Relaxed structures from a DFT study of these cases:
- methoxo(methyl)bis(methylcyclopentadienyl)hafnium adsorbed on amorphous Al2O3 with 7.2 OH per nm²
- the reaction O-H* + Hf(MeCp)2Me(OMe) → O-Hf(MeCp)2(OMe)* + CH4 (Hf(MeCp)2Me(OMe) = methoxo(methyl)bis(methylcyclopentadienyl)hafnium) on amorphous Al2O3 with 7.2 OH per nm²
- the reaction O-H* + Hf(MeCp)2Me(OMe) → O-Hf(MeCp)2Me* + MeOH (Hf(MeCp)2Me(OMe) = methoxo(methyl)bis(methylcyclopentadienyl)hafnium) on amorphous Al2O3 with 7.2 OH per nm²
- the reaction Hf(MeCp)2Me(OMe) → Hf(MeCp)2(OMe)* + Me* (Hf(MeCp)2Me(OMe) = methoxo(methyl)bis(methylcyclopentadienyl)hafnium) on amorphous Al2O3 with 7.2 OH per nm²

They can include metastable forms and reference structures, such as a clean host or a free molecule. Learned potentials proposed many of the starting structures, and made any amorphous part.

A slab (Al72C14H48HfO123), relaxed in r2SCAN+rVV10 with the first 104 atoms held:
258
Lattice="14.9465 0 0 -0.4733 14.8365 0 0 0 35" pbc="T T F"
H 10.179 3.767 6
H 2.469 11.185 6
H 1.038 0.044 6.198
H 8.275 7.462 6.198
H 3.041 3.541 6.731
H 10.277 10.959 6.731
O 0.355 0.411 6.761
O 10.582 3.503 6.828
O 7.592 7.829 6.761
O 2.872 10.921 6.828
H 12.92 3.476 7.071
H 5.21 10.894 7.071
O 3.419 3.941 7.52
O 10.655 11.36 7.52
H 5.532 0.909 7.611
H 12.769 8.327 7.611
O 12.959 4.206 7.703
H 6.51 6.627 7.696
O 5.249 11.624 7.703
H 13.746 14.045 7.696
O 0.908 3.279 7.923
O 9.609 5.759 7.856
O 8.144 10.697 7.923
O 1.899 13.177 7.856
O 2.869 1.349 8.008
O 5.553 1.782 8.013
O 10.106 8.767 8.008
O 12.79 9.2 8.013
O 9.796 0.95 8.106
Al 0.861 1.464 8.097
Al 9.611 2.621 8.104
O 7.967 3.343 8.13
Al 11.228 4.802 8.081
O 2.086 8.368 8.106
Al 8.097 8.882 8.097
Al 1.901 10.039 8.104
O 0.257 10.761 8.13
Al 3.518 12.22 8.081
O 6.422 5.827 8.281
O 13.659 13.245 8.281
Al 8.092 5.105 8.485
Al 0.382 12.523 8.485
Al 4.02 2.601 8.626
O 11.853 6.381 8.639
Al 11.257 10.019 8.626
O 4.143 13.8 8.639
O 14.058 1.818 8.656
O 6.348 9.236 8.656
Al 2.06 4.405 8.78
Al 10.14 7.227 8.85
Al 9.296 11.824 8.78
Al 2.43 14.646 8.85
Al 14.329 3.702 8.858
Al 6.62 11.12 8.858
O 3.364 5.818 9.201
O 10.6 13.236 9.201
Al 6.812 2.434 9.336
O 10.482 3.667 9.326
Al 14.048 9.853 9.336
O 2.772 11.086 9.326
Al 10.332 0.011 9.432
O 1.192 0.202 9.424
Al 2.622 7.429 9.432
O 8.428 7.62 9.424
O 5.396 3.583 9.509
O 0.506 5.039 9.528
Al 5.085 5.312 9.5
O 12.633 11.001 9.509
O 7.743 12.458 9.528
Al 12.322 12.73 9.5
O 2.82 3.28 9.972
O 10.057 10.698 9.972
Al 12.64 7.015 10.114
Al 4.93 14.433 10.114
O 6.635 0.832 10.174
Al 13.199 1.684 10.16
O 8.344 5.219 10.245
O 13.872 8.251 10.174
Al 5.489 9.102 10.16
O 0.634 12.638 10.245
O 11.574 0.961 10.329
O 3.864 8.38 10.329
O 13.266 3.426 10.36
O 5.556 10.844 10.36
O 3.74 0.205 10.503
O 10.977 7.623 10.503
O 8.234 2.634 10.619
O 0.524 10.052 10.619
Al 7.493 6.852 10.739
O 1.411 7.275 10.674
Al -0.216 14.27 10.739
O 8.648 14.694 10.674
Al 9.451 3.925 10.782
Al 1.741 11.344 10.782
O 5.783 6.028 10.955
O 13.02 13.446 10.955
O 13.334 5.786 11.122
O 5.624 13.205 11.122
Al 0.322 5.853 11.183
Al 7.559 13.271 11.183
O 14.385 0.993 11.252
O 6.675 8.411 11.252
Al 7.978 1.094 11.604
Al 0.268 8.512 11.604
Al 2.664 3.527 11.648
Al 9.894 10.983 11.642
Al 12.506 4.332 11.701
Al 4.803 11.743 11.711
O 3 11.913 11.941
O 10.703 4.442 11.959
Al 2.934 0.378 12.089
Al 11.053 0.911 12.079
Al 10.184 7.839 12.092
Al 3.341 8.34 12.079
O 1.124 4.363 12.184
O 8.622 6.951 12.205
O 8.362 11.804 12.196
O 0.9 14.345 12.209
O 4.002 4.319 12.515
O 11.243 11.765 12.501
O 9.548 1.701 12.56
O 2.836 2.067 12.579
O 0.143 6.919 12.62
O 1.846 9.124 12.568
O 10.071 9.536 12.592
O 7.387 14.343 12.615
O 12.361 2.033 12.67
Al 5.179 5.749 12.679
O 4.656 9.446 12.653
Al 12.425 13.166 12.69
O 6.624 1.664 12.78
O 13.895 9.127 12.788
Al 13.954 1.236 12.897
Al 6.243 8.64 12.905
O 3.712 6.906 13.05
O 10.946 14.337 13.078
O 11.399 7.226 13.175
O 3.627 14.53 13.225
O 6.641 4.746 13.295
O 13.909 12.197 13.329
O 12.696 4.509 13.511
O 6.228 7.037 13.516
O 5.031 11.937 13.497
O 13.458 14.482 13.53
Al 7.838 6.272 13.705
Al 0.112 13.704 13.71
Al 5.403 0.733 13.809
Al 6.578 3.101 13.772
Al 10.803 4.833 13.828
Al 12.669 8.227 13.792
Al 3.265 12.41 13.83
Al 0.665 3.86 13.86
Al 13.917 10.541 13.851
Al 7.887 11.272 13.873
O 14.497 2.495 13.978
O 6.791 9.909 13.962
Al 10.897 10.833 14.031
Al 3.655 3.436 14.069
Al 9.505 2.027 14.286
O 9.14 5.216 14.346
Al 0.341 6.904 14.326
Al 1.81 9.521 14.306
Al 7.551 14.275 14.313
Al 4.851 10.273 14.41
O 1.48 12.656 14.382
O 5.045 2.432 14.499
Al 12.563 2.79 14.471
O 12.314 9.898 14.511
O 3.1 10.666 14.524
O 10.795 3.137 14.558
H 1.095 11.741 14.674
O 8.069 2.963 14.772
O 2.03 3.139 14.773
H 8.471 3.919 14.799
O 0.103 5.22 14.796
O 0.402 10.385 14.814
O 9.279 10.558 14.796
O 7.361 12.624 14.841
O 1.269 0.052 14.915
O 9.478 0.339 14.881
O 3.962 5.083 14.92
Al 3.506 7.002 14.913
O 13.627 7.232 14.928
O 1.791 7.778 14.876
O 11.201 12.504 14.912
Al 10.74 14.388 14.948
O 8.466 7.464 14.953
O 5.945 14.694 14.954
Al 13.158 5.445 15.081
O 4.578 8.54 15.13
O 12.329 1.088 15.201
O 11.401 5.729 15.34
O 3.753 13.217 15.467
Al 1.459 1.652 15.609
Al 8.781 9.046 15.625
Al 5.562 12.944 15.591
Al 9.808 6.448 15.759
H 12.927 0.899 15.934
O 13.116 3.798 15.94
H 3.99 5.056 15.894
H 11.326 12.412 15.87
Al 2.152 13.965 15.857
O 5.403 11.119 15.968
H 4.807 8.477 16.066
O 10.313 8.26 16.217
O 2.962 0.925 16.306
H 6.175 10.657 16.349
H 13.909 3.4 16.356
O 3.597 6.715 16.686
O 10.744 14.066 16.71
O 0.247 2.157 16.759
H 11.033 8.56 16.77
O 7.643 9.53 16.861
H 3.573 1.184 17.007
H 6.722 2.627 17.008
H 8.448 13.13 17.082
O 9.157 5.807 17.235
H 2.94 7.137 17.238
H 8.827 0.8 17.265
H 7.555 11.594 17.329
O 1.51 13.336 17.336
O 6.364 13.332 17.294
H 10.629 14.82 17.29
H 5.314 0.974 17.421
H 7.371 8.812 17.438
H 1.363 12.393 17.409
H 0.256 1.758 17.629
C 7.602 12.652 17.577
H 9.705 5.175 17.701
C 6.944 2.936 18.03
H 7.608 3.804 17.963
C 8.543 0.914 18.303
H 3.658 14.74 18.254
C 4.968 0.59 18.387
H 6.019 3.264 18.506
H 7.808 12.674 18.666
C 7.601 1.844 18.802
H 4.641 1.428 19.007
H 3.565 12.59 19.097
H 5.815 11.145 19.231
Hf 6.227 14.277 19.17
H 9.353 14.241 19.336
C 9.064 0.167 19.396
C 4.359 12.712 19.82
C 5.549 11.964 19.886
C 7.495 1.619 20.199
C 8.417 0.61 20.567
H 8.188 11.388 20.591
C 4.424 13.713 20.82
H 6.839 2.157 20.869
C 6.373 12.494 20.918
H 3.67 14.46 21.012
C 7.671 11.921 21.39
C 5.652 13.571 21.502
H 8.596 0.244 21.566
H 8.342 12.689 21.777
H 7.499 11.203 22.196
H 5.988 14.175 22.331

A slab (Al72C14H48HfO123), relaxed in r2SCAN+rVV10 with the first 104 atoms held:
258
Lattice="14.9465 0 0 -0.4733 14.8365 0 0 0 35" pbc="T T F"
H 10.179 3.767 6
H 2.469 11.185 6
H 1.038 0.044 6.198
H 8.275 7.462 6.198
H 3.041 3.541 6.731
H 10.277 10.959 6.731
O 0.355 0.411 6.761
O 10.582 3.503 6.828
O 7.592 7.829 6.761
O 2.872 10.921 6.828
H 12.92 3.476 7.071
H 5.21 10.894 7.071
O 3.419 3.941 7.52
O 10.655 11.36 7.52
H 5.532 0.909 7.611
H 12.769 8.327 7.611
O 12.959 4.206 7.703
H 6.51 6.627 7.696
O 5.249 11.624 7.703
H 13.746 14.045 7.696
O 0.908 3.279 7.923
O 9.609 5.759 7.856
O 8.144 10.697 7.923
O 1.899 13.177 7.856
O 2.869 1.349 8.008
O 5.553 1.782 8.013
O 10.106 8.767 8.008
O 12.79 9.2 8.013
O 9.796 0.95 8.106
Al 0.861 1.464 8.097
Al 9.611 2.621 8.104
O 7.967 3.343 8.13
Al 11.228 4.802 8.081
O 2.086 8.368 8.106
Al 8.097 8.882 8.097
Al 1.901 10.039 8.104
O 0.257 10.761 8.13
Al 3.518 12.22 8.081
O 6.422 5.827 8.281
O 13.659 13.245 8.281
Al 8.092 5.105 8.485
Al 0.382 12.523 8.485
Al 4.02 2.601 8.626
O 11.853 6.381 8.639
Al 11.257 10.019 8.626
O 4.143 13.8 8.639
O 14.058 1.818 8.656
O 6.348 9.236 8.656
Al 2.06 4.405 8.78
Al 10.14 7.227 8.85
Al 9.296 11.824 8.78
Al 2.43 14.646 8.85
Al 14.329 3.702 8.858
Al 6.62 11.12 8.858
O 3.364 5.818 9.201
O 10.6 13.236 9.201
Al 6.812 2.434 9.336
O 10.482 3.667 9.326
Al 14.048 9.853 9.336
O 2.772 11.086 9.326
Al 10.332 0.011 9.432
O 1.192 0.202 9.424
Al 2.622 7.429 9.432
O 8.428 7.62 9.424
O 5.396 3.583 9.509
O 0.506 5.039 9.528
Al 5.085 5.312 9.5
O 12.633 11.001 9.509
O 7.743 12.458 9.528
Al 12.322 12.73 9.5
O 2.82 3.28 9.972
O 10.057 10.698 9.972
Al 12.64 7.015 10.114
Al 4.93 14.433 10.114
O 6.635 0.832 10.174
Al 13.199 1.684 10.16
O 8.344 5.219 10.245
O 13.872 8.251 10.174
Al 5.489 9.102 10.16
O 0.634 12.638 10.245
O 11.574 0.961 10.329
O 3.864 8.38 10.329
O 13.266 3.426 10.36
O 5.556 10.844 10.36
O 3.74 0.205 10.503
O 10.977 7.623 10.503
O 8.234 2.634 10.619
O 0.524 10.052 10.619
Al 7.493 6.852 10.739
O 1.411 7.275 10.674
Al -0.216 14.27 10.739
O 8.648 14.694 10.674
Al 9.451 3.925 10.782
Al 1.741 11.344 10.782
O 5.783 6.028 10.955
O 13.02 13.446 10.955
O 13.334 5.786 11.122
O 5.624 13.205 11.122
Al 0.322 5.853 11.183
Al 7.559 13.271 11.183
O 14.385 0.993 11.252
O 6.675 8.411 11.252
Al 7.978 1.094 11.604
Al 0.268 8.512 11.604
Al 2.661 3.55 11.645
Al 9.903 10.969 11.645
Al 12.512 4.328 11.702
Al 4.8 11.749 11.701
O 10.707 4.471 11.951
O 2.997 11.885 11.953
Al 2.939 0.41 12.087
Al 11.058 0.919 12.082
Al 10.174 7.827 12.086
Al 3.339 8.339 12.084
O 1.126 4.38 12.19
O 8.618 6.931 12.212
O 8.367 11.799 12.194
O 0.909 14.352 12.214
O 4.001 4.342 12.507
O 11.24 11.76 12.511
O 9.558 1.705 12.556
O 2.813 2.095 12.574
O 0.143 6.922 12.62
O 1.841 9.121 12.569
O 10.052 9.513 12.574
O 7.374 14.339 12.616
O 12.365 2.049 12.666
Al 5.184 5.755 12.691
O 4.653 9.461 12.668
Al 12.429 13.173 12.692
O 6.638 1.694 12.758
O 13.868 9.113 12.769
Al 13.963 1.248 12.899
Al 6.248 8.663 12.897
O 3.721 6.921 13.067
O 10.972 14.341 13.064
O 11.369 7.179 13.186
O 3.673 14.602 13.175
O 6.65 4.775 13.321
O 13.88 12.192 13.332
O 12.701 4.543 13.514
O 6.23 7.073 13.534
O 4.992 11.956 13.513
O 13.477 14.496 13.54
Al 7.818 6.299 13.712
Al 0.119 13.723 13.725
Al 5.425 0.786 13.772
Al 6.648 3.112 13.811
Al 10.844 4.891 13.804
Al 12.651 8.207 13.782
Al 13.884 10.531 13.833
Al 3.129 12.302 13.811
Al 0.684 3.853 13.871
Al 7.921 11.262 13.87
O 14.489 2.522 13.959
O 6.779 9.931 13.962
Al 3.683 3.451 14.059
Al 10.913 10.866 14.061
Al 9.495 2.056 14.296
Al 0.333 6.886 14.324
Al 1.776 9.482 14.313
O 1.403 12.59 14.34
Al 7.582 14.294 14.315
O 9.111 5.177 14.352
O 5.067 2.453 14.479
Al 12.554 2.8 14.461
O 10.794 3.195 14.524
O 12.296 9.871 14.502
Al 4.844 10.215 14.46
O 3.088 10.607 14.535
H 8.698 4.261 14.643
H 0.986 11.687 14.659
O 9.5 0.332 14.847
O 8.081 2.927 14.777
O 2.064 3.148 14.782
O 0.107 5.211 14.808
O 0.366 10.346 14.799
O 9.293 10.546 14.787
O 7.345 12.623 14.803
O 1.355 0.063 14.934
O 4.006 5.099 14.92
Al 3.499 6.985 14.936
O 13.618 7.22 14.919
O 8.563 7.471 14.93
O 1.782 7.755 14.877
O 11.198 12.508 14.923
Al 10.74 14.405 14.939
O 5.924 14.647 14.923
Al 13.164 5.439 15.101
Al 5.459 12.857 15.095
O 12.294 1.111 15.181
O 4.591 8.52 15.18
O 3.689 13.188 15.347
O 11.387 5.755 15.358
Al 1.551 1.665 15.659
Al 8.768 9.066 15.655
O 13.113 3.794 15.946
H 4.091 5.028 15.888
Al 9.864 6.526 15.866
O 5.405 11.212 15.943
H 11.221 12.473 15.898
Al 2.189 13.983 15.889
H 12.524 1.026 16.116
H 4.811 8.446 16.118
H 13.922 3.402 16.341
H 6.21 10.824 16.346
O 3.06 0.93 16.367
O 10.274 8.305 16.361
H 6.877 4.081 16.683
O 3.558 6.718 16.705
O 10.804 14.115 16.697
O 0.347 2.219 16.782
O 7.582 9.619 16.795
H 9.528 2.936 16.886
H 3.68 1.293 17.008
H 6.034 1.545 16.951
H 10.88 8.608 17.036
H 8.022 0.709 17.061
H 2.856 7.078 17.247
O 9.152 5.909 17.304
O 1.496 13.32 17.309
H 10.192 14.57 17.279
C 6.311 3.686 17.515
H 0.18 1.691 17.565
H 9.203 4.997 17.588
H 7.388 9.078 17.562
H 1.645 12.409 17.555
C 5.863 2.342 17.659
C 9.443 2.288 17.747
C 8.663 1.098 17.834
H 5.257 6.439 18.348
H 7.016 6.221 18.432
C 5.868 4.432 18.638
H 12.151 3.215 18.819
H 10.906 4.453 18.845
C 5.204 2.241 18.901
C 6.062 5.894 18.851
C 10.175 2.428 18.955
C 8.858 0.547 19.112
H 4.79 1.345 19.341
C 11.185 3.482 19.258
Hf 7.644 2.76 19.422
C 5.216 3.53 19.503
H 7.913 14.498 19.507
C 9.781 1.378 19.805
H 6.038 6.142 19.913
H 9.018 6.239 19.942
H 11.323 3.594 20.333
O 8.342 4.33 20.261
H 4.8 3.779 20.468
H 10.124 1.232 20.818
C 8.837 5.532 20.759
H 6.576 0.686 21.127
C 7.024 1.67 21.295
H 9.779 5.369 21.294
H 8.123 5.98 21.459
H 6.29 2.264 21.849
H 7.886 1.52 21.952

A slab (Al72C14H48HfO123), relaxed in r2SCAN+rVV10 with the first 104 atoms held:
258
Lattice="14.9465 0 0 -0.4733 14.8365 0 0 0 35" pbc="T T F"
H 10.179 3.767 6
H 2.469 11.185 6
H 1.038 0.044 6.198
H 8.275 7.462 6.198
H 3.041 3.541 6.731
H 10.277 10.959 6.731
O 0.355 0.411 6.761
O 10.582 3.503 6.828
O 7.592 7.829 6.761
O 2.872 10.921 6.828
H 12.92 3.476 7.071
H 5.21 10.894 7.071
O 3.419 3.941 7.52
O 10.655 11.36 7.52
H 5.532 0.909 7.611
H 12.769 8.327 7.611
O 12.959 4.206 7.703
H 6.51 6.627 7.696
O 5.249 11.624 7.703
H 13.746 14.045 7.696
O 0.908 3.279 7.923
O 9.609 5.759 7.856
O 8.144 10.697 7.923
O 1.899 13.177 7.856
O 2.869 1.349 8.008
O 5.553 1.782 8.013
O 10.106 8.767 8.008
O 12.79 9.2 8.013
O 9.796 0.95 8.106
Al 0.861 1.464 8.097
Al 9.611 2.621 8.104
O 7.967 3.343 8.13
Al 11.228 4.802 8.081
O 2.086 8.368 8.106
Al 8.097 8.882 8.097
Al 1.901 10.039 8.104
O 0.257 10.761 8.13
Al 3.518 12.22 8.081
O 6.422 5.827 8.281
O 13.659 13.245 8.281
Al 8.092 5.105 8.485
Al 0.382 12.523 8.485
Al 4.02 2.601 8.626
O 11.853 6.381 8.639
Al 11.257 10.019 8.626
O 4.143 13.8 8.639
O 14.058 1.818 8.656
O 6.348 9.236 8.656
Al 2.06 4.405 8.78
Al 10.14 7.227 8.85
Al 9.296 11.824 8.78
Al 2.43 14.646 8.85
Al 14.329 3.702 8.858
Al 6.62 11.12 8.858
O 3.364 5.818 9.201
O 10.6 13.236 9.201
Al 6.812 2.434 9.336
O 10.482 3.667 9.326
Al 14.048 9.853 9.336
O 2.772 11.086 9.326
Al 10.332 0.011 9.432
O 1.192 0.202 9.424
Al 2.622 7.429 9.432
O 8.428 7.62 9.424
O 5.396 3.583 9.509
O 0.506 5.039 9.528
Al 5.085 5.312 9.5
O 12.633 11.001 9.509
O 7.743 12.458 9.528
Al 12.322 12.73 9.5
O 2.82 3.28 9.972
O 10.057 10.698 9.972
Al 12.64 7.015 10.114
Al 4.93 14.433 10.114
O 6.635 0.832 10.174
Al 13.199 1.684 10.16
O 8.344 5.219 10.245
O 13.872 8.251 10.174
Al 5.489 9.102 10.16
O 0.634 12.638 10.245
O 11.574 0.961 10.329
O 3.864 8.38 10.329
O 13.266 3.426 10.36
O 5.556 10.844 10.36
O 3.74 0.205 10.503
O 10.977 7.623 10.503
O 8.234 2.634 10.619
O 0.524 10.052 10.619
Al 7.493 6.852 10.739
O 1.411 7.275 10.674
Al -0.216 14.27 10.739
O 8.648 14.694 10.674
Al 9.451 3.925 10.782
Al 1.741 11.344 10.782
O 5.783 6.028 10.955
O 13.02 13.446 10.955
O 13.334 5.786 11.122
O 5.624 13.205 11.122
Al 0.322 5.853 11.183
Al 7.559 13.271 11.183
O 14.385 0.993 11.252
O 6.675 8.411 11.252
Al 7.978 1.094 11.604
Al 0.268 8.512 11.604
Al 2.652 3.561 11.642
Al 9.897 10.941 11.648
Al 12.511 4.327 11.706
Al 4.801 11.746 11.697
O 10.71 4.499 11.938
O 2.996 11.874 11.957
Al 2.943 0.418 12.089
Al 11.05 0.922 12.079
Al 10.17 7.792 12.087
Al 3.339 8.338 12.083
O 1.122 4.386 12.198
O 8.607 6.925 12.212
O 8.355 11.783 12.178
O 0.914 14.347 12.213
O 4.004 4.342 12.495
O 11.228 11.742 12.512
O 9.556 1.707 12.569
O 2.822 2.11 12.587
O 0.149 6.923 12.617
O 1.837 9.123 12.566
O 10.067 9.479 12.575
O 7.377 14.34 12.621
O 12.365 2.033 12.652
Al 5.186 5.75 12.687
O 4.654 9.466 12.665
Al 12.413 13.159 12.682
O 6.655 1.71 12.784
O 13.835 9.09 12.755
Al 13.948 1.232 12.902
Al 6.243 8.658 12.896
O 3.721 6.923 13.067
O 10.953 14.329 13.051
O 11.331 7.1 13.227
O 3.682 14.638 13.176
O 6.669 4.779 13.333
O 13.869 12.164 13.321
O 12.747 4.517 13.489
O 6.219 7.067 13.529
O 4.989 11.938 13.509
O 13.462 14.469 13.525
Al 7.817 6.287 13.715
Al 0.099 13.683 13.697
Al 5.43 0.81 13.782
Al 10.983 5.015 13.825
Al 12.642 8.158 13.792
Al 13.86 10.499 13.823
Al 3.119 12.246 13.81
Al 6.678 3.123 13.852
Al 0.646 3.87 13.877
Al 7.902 11.287 13.855
O 14.518 2.484 13.968
Al 3.662 3.424 14.031
O 6.789 9.918 13.979
Al 10.904 10.857 14.065
Al 9.521 2.11 14.306
Al 0.32 6.869 14.316
Al 1.759 9.46 14.308
O 1.391 12.552 14.324
Al 7.578 14.33 14.326
Al 12.554 2.866 14.408
O 9.194 5.248 14.385
O 5.072 2.474 14.506
O 10.807 3.261 14.521
O 12.277 9.845 14.503
Al 4.849 10.209 14.472
O 3.085 10.564 14.546
H 8.817 4.336 14.68
H 0.964 11.654 14.651
O 8.108 2.961 14.815
O 2.042 3.141 14.79
O 0.345 10.318 14.801
O 9.269 10.572 14.76
O 7.337 12.646 14.795
O 1.309 0.01 14.922
O 9.502 0.364 14.877
O 3.972 5.083 14.898
O 0.132 5.216 14.861
Al 3.513 6.974 14.938
O 13.652 7.275 14.945
O 8.483 7.466 14.932
O 1.795 7.74 14.87
O 11.202 12.511 14.919
Al 10.744 14.425 14.914
O 5.91 14.652 14.925
O 12.285 1.134 15.129
Al 5.452 12.869 15.076
O 4.628 8.515 15.199
O 3.669 13.162 15.319
O 11.467 5.804 15.472
Al 1.515 1.629 15.588
Al 13.276 5.546 15.603
Al 8.689 9.083 15.586
Al 2.156 13.934 15.844
H 4.107 5.008 15.857
Al 9.87 6.564 15.858
H 5.258 8.306 15.899
O 5.397 11.233 15.939
H 11.244 12.476 15.891
O 13.117 3.712 15.961
H 12.51 1.073 16.066
O 3.043 0.884 16.287
H 13.888 3.236 16.327
O 10.207 8.366 16.255
H 6.19 10.835 16.357
O 3.563 6.629 16.697
O 7.487 9.595 16.746
O 10.842 14.149 16.689
O 0.353 2.078 16.811
H 10.909 8.704 16.823
H 3.708 1.222 16.886
H 1.339 7.944 17.071
H 12.751 8.629 17.119
H 1.164 5.602 17.161
H 10.179 14.566 17.238
O 14.04 5.947 17.328
H 3.499 7.37 17.3
O 1.48 13.258 17.275
H 0.099 1.372 17.41
H 0.176 4.143 17.444
O 9.256 5.96 17.36
H 9.155 5.013 17.463
H 1.744 12.378 17.54
H 7.504 9.195 17.617
C 0.285 5.201 17.666
H -0.267 9.984 17.686
C 1.066 8.255 18.068
H 11.504 7.877 18.19
C 12.427 8.455 18.153
H 12.767 3.696 18.437
C 0.212 9.327 18.398
H 12.252 9.421 18.631
H 0.462 5.252 18.756
Hf 14.006 7.172 19.055
H 11.106 5.828 19.215
C 1.48 7.644 19.281
H 2.151 6.802 19.37
H 14.107 3.294 19.525
C 13.093 3.691 19.479
C 0.084 9.394 19.81
C 11.934 5.957 19.903
H 12.445 3 20.025
H 13.414 10.792 20.02
C 12.995 5.049 20.089
C 0.88 8.353 20.347
C 14.274 10.424 20.581
C 12.151 7.083 20.739
H 11.506 7.945 20.815
H -0.033 11.285 20.79
C 13.906 5.645 21.007
H -0.128 5.193 21.37
C 13.357 6.884 21.436
H 1.011 8.14 21.397
H 13.92 10.037 21.538
H 13.788 7.555 22.161
